Relaxed structures: P-3m1 MgCl2(0001) on Cmcm DyCl3(010)

12 cells of MgCl2(0001) on 4 of DyCl3(010), with [5-1-40] along [10-1]; the film is strained by −1.3% and −4.6% in the plane and +3.3% along its normal. The learned potential PET-MAD placed the film on the substrate, for up to three pairs of terminations. DFT then relaxed up to 6 Å on each side of the interface, with the rest of the substrate held and the rest of the film rigid, and the same atoms of each slab alone.

The interface (192 Cl, 32 Dy and 48 Mg atoms), relaxed in r2SCAN+rVV10:
272
Lattice="3.7769 8.4633 0 -11.3307 8.4633 0 0 0 60.48" pbc="T T F"
Cl -1.889 2.116 7.602
Cl -9.442 10.579 7.602
Cl -5.665 10.579 7.602
Cl -1.889 10.579 7.602
Cl -3.777 4.809 8.334
Cl 0 4.809 8.334
Cl -7.553 7.885 8.333
Cl -3.776 7.885 8.333
Cl 0 7.885 8.333
Cl -7.554 13.272 8.334
Cl -3.777 13.272 8.334
Cl -7.553 16.348 8.333
Dy 0 2.116 9.447
Dy -7.554 10.579 9.447
Dy -3.777 10.579 9.447
Dy 0 10.579 9.447
Dy -5.667 6.348 9.666
Dy -1.89 6.348 9.666
Dy 1.887 6.348 9.666
Dy -5.667 14.811 9.666
Cl -1.888 3.667 10.757
Cl -9.442 9.027 10.756
Cl -5.665 9.027 10.756
Cl -1.888 9.027 10.756
Cl 1.889 9.028 10.756
Cl -9.442 12.131 10.757
Cl -5.665 12.131 10.757
Cl -1.888 12.131 10.757
Cl -7.554 6.349 11.513
Cl -3.777 6.349 11.513
Cl 0 6.349 11.513
Cl -7.554 14.812 11.513
Cl 0 2.116 13.521
Cl -7.554 10.579 13.521
Cl -3.777 10.579 13.521
Cl 0 10.579 13.521
Cl -5.665 4.795 14.249
Cl -1.889 4.795 14.249
Cl 1.888 4.795 14.249
Cl -9.442 7.9 14.249
Cl -5.665 7.9 14.249
Cl -1.888 7.9 14.249
Cl 1.888 7.9 14.249
Cl -5.665 13.258 14.249
Dy -1.889 2.116 15.376
Dy -9.442 10.579 15.376
Dy -5.665 10.579 15.376
Dy -1.889 10.579 15.376
Dy -7.554 6.348 15.537
Dy -3.777 6.348 15.537
Dy 0 6.348 15.537
Dy -7.554 14.811 15.537
Cl 0 0.564 16.664
Cl -3.777 3.668 16.664
Cl 0 3.668 16.664
Cl -7.554 9.027 16.664
Cl -3.777 9.027 16.664
Cl 0 9.027 16.664
Cl -7.554 12.131 16.664
Cl -3.777 12.131 16.664
Cl -5.665 6.348 17.393
Cl -1.888 6.348 17.393
Cl 1.889 6.348 17.393
Cl -5.665 14.811 17.393
Cl -1.889 2.116 19.42
Cl -9.442 10.579 19.42
Cl -5.665 10.579 19.42
Cl -1.889 10.579 19.42
Cl -3.777 4.795 20.149
Cl 0 4.795 20.149
Cl -7.554 7.9 20.149
Cl -3.777 7.9 20.149
Cl 0 7.9 20.149
Cl -7.554 13.258 20.149
Cl -3.777 13.258 20.149
Cl -7.554 16.363 20.149
Dy 0 2.116 21.276
Dy -7.554 10.579 21.276
Dy -3.777 10.579 21.276
Dy 0 10.579 21.276
Dy -5.665 6.348 21.437
Dy -1.888 6.348 21.437
Dy 1.889 6.348 21.437
Dy -5.665 14.811 21.437
Cl -1.889 3.668 22.564
Cl -9.442 9.027 22.564
Cl -5.665 9.027 22.564
Cl -1.889 9.027 22.564
Cl 1.888 9.027 22.564
Cl -9.442 12.131 22.564
Cl -5.665 12.131 22.564
Cl -1.888 12.131 22.564
Cl -7.554 6.348 23.292
Cl -3.777 6.348 23.292
Cl 0 6.348 23.292
Cl -7.554 14.811 23.292
Cl 0.002 2.117 25.309
Cl -7.553 10.581 25.316
Cl -3.78 10.587 25.315
Cl -0.003 10.585 25.308
Cl -5.674 4.794 26.049
Cl -1.896 4.794 26.035
Cl 1.89 4.782 26.04
Cl -1.896 7.919 26.036
Cl 1.889 7.908 26.038
Cl -9.443 7.91 26.051
Cl -5.674 7.915 26.052
Cl -5.666 13.255 26.054
Dy -1.89 2.121 27.16
Dy -9.445 10.581 27.167
Dy -5.666 10.585 27.172
Dy -1.888 10.585 27.166
Dy -7.558 6.353 27.35
Dy -3.785 6.356 27.32
Dy -0.002 6.351 27.308
Dy -7.556 14.81 27.328
Cl -0.009 0.574 28.476
Cl -3.774 3.665 28.478
Cl -0.009 3.666 28.472
Cl -7.556 9.035 28.486
Cl -3.778 9.047 28.484
Cl 0.008 9.037 28.473
Cl -7.554 12.12 28.488
Cl -3.773 12.136 28.481
Cl 1.884 6.323 29.15
Cl -1.893 6.376 29.134
Cl -5.66 6.353 29.179
Cl -5.679 14.82 29.18
Cl -1.991 2.316 32.221
Cl 1.138 3.732 32.218
Cl -4.819 4.426 32.215
Cl -7.664 6.54 32.206
Cl -4.503 7.941 32.214
Cl -10.51 8.658 32.2
Cl -1.362 9.349 32.22
Cl -7.352 10.067 32.181
Cl -4.204 11.476 32.185
Cl -7.058 13.597 32.206
Cl -1.671 5.828 32.315
Cl 1.438 7.265 32.283
Mg 2.292 5.376 33.644
Mg -6.513 8.195 33.604
Mg 2.614 8.907 33.645
Mg -3.369 9.606 33.61
Mg -9.347 10.31 33.601
Mg -0.22 11.018 33.622
Mg -6.205 11.723 33.597
Mg -3.053 13.131 33.605
Mg -5.89 15.247 33.606
Mg -0.844 3.958 33.674
Mg -3.687 6.077 33.661
Mg -0.539 7.497 33.702
Cl 0 2.084 35.048
Cl -5.695 6.324 35.034
Cl -8.512 8.441 35.013
Cl -5.372 9.854 35.013
Cl -2.227 11.264 35.022
Cl -8.194 11.954 35.025
Cl -5.054 13.372 35.013
Cl -7.872 15.493 35.044
Cl -2.859 4.196 35.066
Cl 0.313 5.61 35.09
Cl -2.552 7.753 35.07
Cl 0.617 9.17 35.069
Cl -2.04 2.392 38.158
Cl 1.107 3.802 38.158
Cl -4.873 4.507 38.158
Cl -1.725 5.918 38.158
Cl -7.706 6.623 38.158
Cl 1.422 7.329 38.158
Cl -4.558 8.034 38.158
Cl -10.538 8.739 38.158
Cl -1.411 9.444 38.158
Cl -7.391 10.15 38.158
Cl -4.243 11.56 38.158
Cl -7.076 13.676 38.158
Mg -0.891 4.047 39.567
Mg 2.257 5.458 39.567
Mg -3.723 6.163 39.567
Mg -0.576 7.574 39.567
Mg -6.556 8.279 39.567
Mg 2.572 8.984 39.567
Mg -3.408 9.689 39.567
Mg -9.389 10.395 39.567
Mg -0.261 11.1 39.567
Mg -6.241 11.805 39.567
Mg -3.094 13.216 39.567
Mg -5.926 15.332 39.567
Cl -0.057 2.175 40.976
Cl -2.889 4.29 40.976
Cl 0.258 5.701 40.976
Cl -5.722 6.406 40.976
Cl -2.575 7.817 40.976
Cl -8.555 8.522 40.976
Cl 0.573 9.227 40.976
Cl -5.407 9.933 40.976
Cl -2.26 11.343 40.976
Cl -8.24 12.049 40.976
Cl -5.092 13.459 40.976
Cl -7.925 15.575 40.976
Cl -2.04 2.392 44.194
Cl 1.107 3.802 44.194
Cl -4.873 4.507 44.194
Cl -1.725 5.918 44.194
Cl -7.706 6.623 44.194
Cl 1.422 7.329 44.194
Cl -4.558 8.034 44.194
Cl -10.538 8.739 44.194
Cl -1.411 9.444 44.194
Cl -7.391 10.15 44.194
Cl -4.243 11.56 44.194
Cl -7.076 13.676 44.194
Mg -0.891 4.047 45.603
Mg 2.257 5.458 45.603
Mg -3.723 6.163 45.603
Mg -0.576 7.574 45.603
Mg -6.556 8.279 45.603
Mg 2.572 8.984 45.603
Mg -3.408 9.689 45.603
Mg -9.389 10.395 45.603
Mg -0.261 11.1 45.603
Mg -6.241 11.805 45.603
Mg -3.094 13.216 45.603
Mg -5.926 15.332 45.603
Cl -0.057 2.175 47.013
Cl -2.889 4.29 47.013
Cl 0.258 5.701 47.013
Cl -5.722 6.406 47.013
Cl -2.575 7.817 47.013
Cl -8.555 8.522 47.013
Cl 0.573 9.227 47.013
Cl -5.407 9.933 47.013
Cl -2.26 11.343 47.013
Cl -8.24 12.049 47.013
Cl -5.092 13.459 47.013
Cl -7.925 15.575 47.013
Cl -2.076 2.45 50.085
Cl 1.071 3.86 50.085
Cl -4.909 4.565 50.085
Cl -1.761 5.976 50.085
Cl -7.742 6.681 50.085
Cl 1.386 7.386 50.085
Cl -4.594 8.092 50.085
Cl -10.574 8.797 50.085
Cl -1.447 9.502 50.085
Cl -7.427 10.207 50.085
Cl -4.279 11.618 50.085
Cl -7.112 13.734 50.085
Mg -0.926 4.109 51.492
Mg 2.221 5.519 51.492
Mg -3.759 6.224 51.492
Mg -0.612 7.635 51.492
Mg -6.592 8.34 51.492
Mg 2.536 9.045 51.492
Mg -3.444 9.751 51.492
Mg -9.424 10.456 51.492
Mg -0.297 11.161 51.492
Mg -6.277 11.867 51.492
Mg -3.129 13.277 51.492
Mg -5.962 15.393 51.492
Cl -0.091 2.233 52.908
Cl -2.924 4.349 52.908
Cl 0.224 5.76 52.908
Cl -5.756 6.465 52.908
Cl -2.609 7.876 52.908
Cl -8.589 8.581 52.908
Cl 0.538 9.286 52.908
Cl -5.442 9.992 52.908
Cl -2.294 11.402 52.908
Cl -8.274 12.107 52.908
Cl -5.127 13.518 52.908
Cl -7.96 15.634 52.908

The strained slab of P-3m1 MgCl2(0001) alone (96 Cl and 48 Mg atoms), relaxed in r2SCAN+rVV10:
144
Lattice="3.7769 8.4633 0 -11.3307 8.4633 0 0 0 34.56" pbc="T T F"
Cl -2.007 2.324 6.946
Cl 1.139 3.736 6.948
Cl -4.839 4.441 6.947
Cl -1.692 5.852 6.946
Cl -7.675 6.556 6.949
Cl 1.456 7.262 6.948
Cl -4.524 7.969 6.946
Cl -10.505 8.671 6.947
Cl -1.377 9.377 6.948
Cl -4.21 11.496 6.949
Cl -7.043 13.609 6.947
Cl -7.356 10.081 6.95
Mg -0.859 3.983 8.361
Mg 2.288 5.395 8.362
Mg -3.692 6.098 8.361
Mg -0.543 7.509 8.363
Mg -6.522 8.211 8.361
Mg 2.604 8.92 8.362
Mg -3.376 9.625 8.361
Mg -9.357 10.329 8.361
Mg -0.228 11.036 8.361
Mg -6.208 11.741 8.363
Mg -3.061 13.153 8.363
Mg -5.895 15.266 8.362
Cl -0.023 2.11 9.768
Cl -2.858 4.226 9.768
Cl 0.291 5.636 9.769
Cl -5.685 6.341 9.771
Cl -2.54 7.754 9.766
Cl -8.52 8.457 9.766
Cl 0.607 9.16 9.766
Cl -5.373 9.867 9.765
Cl -2.227 11.279 9.766
Cl -8.207 11.984 9.766
Cl -5.058 13.396 9.768
Cl -7.894 15.51 9.766
Cl -2.026 2.371 12.863
Cl 1.121 3.782 12.863
Cl -4.859 4.487 12.863
Cl -1.711 5.898 12.863
Cl -7.691 6.603 12.863
Cl 1.436 7.308 12.863
Cl -4.544 8.014 12.863
Cl -10.524 8.719 12.863
Cl -1.397 9.424 12.863
Cl -7.377 10.129 12.863
Cl -4.229 11.54 12.863
Cl -7.062 13.656 12.863
Mg -0.876 4.027 14.272
Mg 2.271 5.438 14.272
Mg -3.709 6.143 14.272
Mg -0.562 7.553 14.272
Mg -6.542 8.259 14.272
Mg 2.586 8.964 14.272
Mg -3.394 9.669 14.272
Mg -9.374 10.374 14.272
Mg -0.247 11.08 14.272
Mg -6.227 11.785 14.272
Mg -3.08 13.195 14.272
Mg -5.912 15.311 14.272
Cl -0.042 2.155 15.682
Cl -2.875 4.27 15.682
Cl 0.272 5.681 15.682
Cl -5.708 6.386 15.682
Cl -2.56 7.797 15.682
Cl -8.54 8.502 15.682
Cl 0.587 9.207 15.682
Cl -5.393 9.912 15.682
Cl -2.246 11.323 15.682
Cl -8.226 12.028 15.682
Cl -5.078 13.439 15.682
Cl -7.911 15.555 15.682
Cl -2.026 2.371 18.9
Cl 1.121 3.782 18.9
Cl -4.859 4.487 18.9
Cl -1.711 5.898 18.9
Cl -7.691 6.603 18.9
Cl 1.436 7.308 18.9
Cl -4.544 8.014 18.9
Cl -10.524 8.719 18.9
Cl -1.397 9.424 18.9
Cl -7.377 10.129 18.9
Cl -4.229 11.54 18.9
Cl -7.062 13.656 18.9
Mg -0.876 4.027 20.309
Mg 2.271 5.438 20.309
Mg -3.709 6.143 20.309
Mg -0.562 7.553 20.309
Mg -6.542 8.259 20.309
Mg 2.586 8.964 20.309
Mg -3.394 9.669 20.309
Mg -9.374 10.374 20.309
Mg -0.247 11.08 20.309
Mg -6.227 11.785 20.309
Mg -3.08 13.195 20.309
Mg -5.912 15.311 20.309
Cl -0.042 2.155 21.719
Cl -2.875 4.27 21.719
Cl 0.272 5.681 21.719
Cl -5.708 6.386 21.719
Cl -2.56 7.797 21.719
Cl -8.54 8.502 21.719
Cl 0.587 9.207 21.719
Cl -5.393 9.912 21.719
Cl -2.246 11.323 21.719
Cl -8.226 12.028 21.719
Cl -5.078 13.439 21.719
Cl -7.911 15.555 21.719
Cl -2.062 2.429 24.791
Cl 1.085 3.84 24.791
Cl -4.895 4.545 24.791
Cl -1.747 5.956 24.791
Cl -7.727 6.661 24.791
Cl 1.4 7.366 24.791
Cl -4.58 8.072 24.791
Cl -10.56 8.777 24.791
Cl -1.433 9.482 24.791
Cl -7.413 10.187 24.791
Cl -4.265 11.598 24.791
Cl -7.098 13.714 24.791
Mg -0.912 4.088 26.198
Mg 2.235 5.499 26.198
Mg -3.745 6.204 26.198
Mg -0.597 7.615 26.198
Mg -6.577 8.32 26.198
Mg 2.55 9.025 26.198
Mg -3.43 9.73 26.198
Mg -9.41 10.436 26.198
Mg -0.283 11.141 26.198
Mg -6.263 11.846 26.198
Mg -3.115 13.257 26.198
Mg -5.948 15.373 26.198
Cl -0.077 2.213 27.614
Cl -2.909 4.329 27.614
Cl 0.238 5.74 27.614
Cl -5.742 6.445 27.614
Cl -2.595 7.856 27.614
Cl -8.575 8.561 27.614
Cl 0.553 9.266 27.614
Cl -5.427 9.971 27.614
Cl -2.28 11.382 27.614
Cl -8.26 12.087 27.614
Cl -5.113 13.498 27.614
Cl -7.945 15.614 27.614
